Relaxed crystal structures

NiTi4S8 (C2/m), relaxed in r2SCAN:
{"group": "C2/m", "cell": {"a": 11.407, "b": 6.83, "c": 8.161, "beta": 133.81}, "sites": [["Ni", "2a", 0, 0, 0], ["Ti", "4h", 0, 0.2586, 0.5], ["Ti", "4i", 0.2599, 0, 0.0029], ["S", "4i", 0.0334, 0, 0.3257], ["S", "4i", 0.4551, 0, 0.6643], ["S", "8j", 0.2067, 0.2446, 0.1669]]}

NiCrTiS4 (Imma), relaxed in r2SCAN:
{"group": "Imma", "cell": {"a": 7.074, "b": 7.109, "c": 9.53}, "sites": [["Ni", "4e", 0, 0.25, 0.6192], ["Cr", "4a", 0, 0, 0], ["Ti", "4c", 0.25, 0.25, 0.25], ["S", "8h", 0, 0.0125, 0.2528], ["S", "8i", 0.2285, 0.25, -0.0047]]}

NiCrTiS4 (Cm), relaxed in r2SCAN:
{"group": "Cm", "cell": {"a": 12.585, "b": 3.411, "c": 5.951, "beta": 116.94}, "sites": [["Ni", "2a", 0, 0, 0], ["Cr", "2a", 0.2612, 0, 0.2744], ["Ti", "2a", 0.7448, 0, 0.7176], ["S", "2a", 0.3741, 0, 0.0332], ["S", "2a", 0.6335, 0, 0.9763], ["S", "2a", 0.883, 0, 0.5471], ["S", "2a", 0.1214, 0, 0.4457]]}

NiCrTiS4 (Cm), relaxed in r2SCANh:
{"group": "Cm", "cell": {"a": 12.656, "b": 3.461, "c": 5.992, "beta": 116.91}, "sites": [["Ni", "2a", 0, 0, 0], ["Cr", "2a", 0.2626, 0, 0.2693], ["Ti", "2a", 0.7394, 0, 0.7031], ["S", "2a", 0.3703, 0, 0.0255], ["S", "2a", 0.6352, 0, 0.9786], ["S", "2a", 0.8818, 0, 0.5452], ["S", "2a", 0.1195, 0, 0.4392]]}

NiCrTiS4 (Imma), relaxed in r2SCANh:
{"group": "Imma", "cell": {"a": 7.11, "b": 7.111, "c": 9.617}, "sites": [["Ni", "4e", 0, 0.25, 0.6187], ["Cr", "4a", 0, 0, 0], ["Ti", "4c", 0.25, 0.25, 0.25], ["S", "8h", 0, 0.0137, 0.2509], ["S", "8i", 0.2275, 0.25, -0.0017]]}

NiCoS4 (P21/c), relaxed in r2SCAN:
{"group": "P2_1/c", "cell": {"a": 5.561, "b": 5.623, "c": 5.642, "beta": 90.38}, "sites": [["Ni", "2a", 0, 0, 0], ["Co", "2d", 0.5, 0, 0.5], ["S", "4e", 0.1148, 0.103, 0.3972], ["S", "4e", 0.3987, 0.6109, 0.3907]]}

NiFeS4 (P21/c), relaxed in r2SCAN:
{"group": "P2_1/c", "cell": {"a": 5.556, "b": 5.537, "c": 5.532, "beta": 89.83}, "sites": [["Ni", "2a", 0, 0, 0], ["Fe", "2d", 0.5, 0, 0.5], ["S", "4e", 0.1187, 0.1037, 0.6039], ["S", "4e", 0.4001, 0.6173, 0.6176]]}

Ni2CrS4 (Cm), relaxed in r2SCAN:
{"group": "Cm", "cell": {"a": 12.224, "b": 3.415, "c": 5.862, "beta": 117.39}, "sites": [["Ni", "2a", 0, 0, 0], ["Cr", "2a", 0.2642, 0, 0.2739], ["Ni", "2a", 0.7389, 0, 0.713], ["S", "2a", 0.3672, 0, 0.0093], ["S", "2a", 0.6365, 0, 0.9644], ["S", "2a", 0.878, 0, 0.545], ["S", "2a", 0.1234, 0, 0.4423]]}
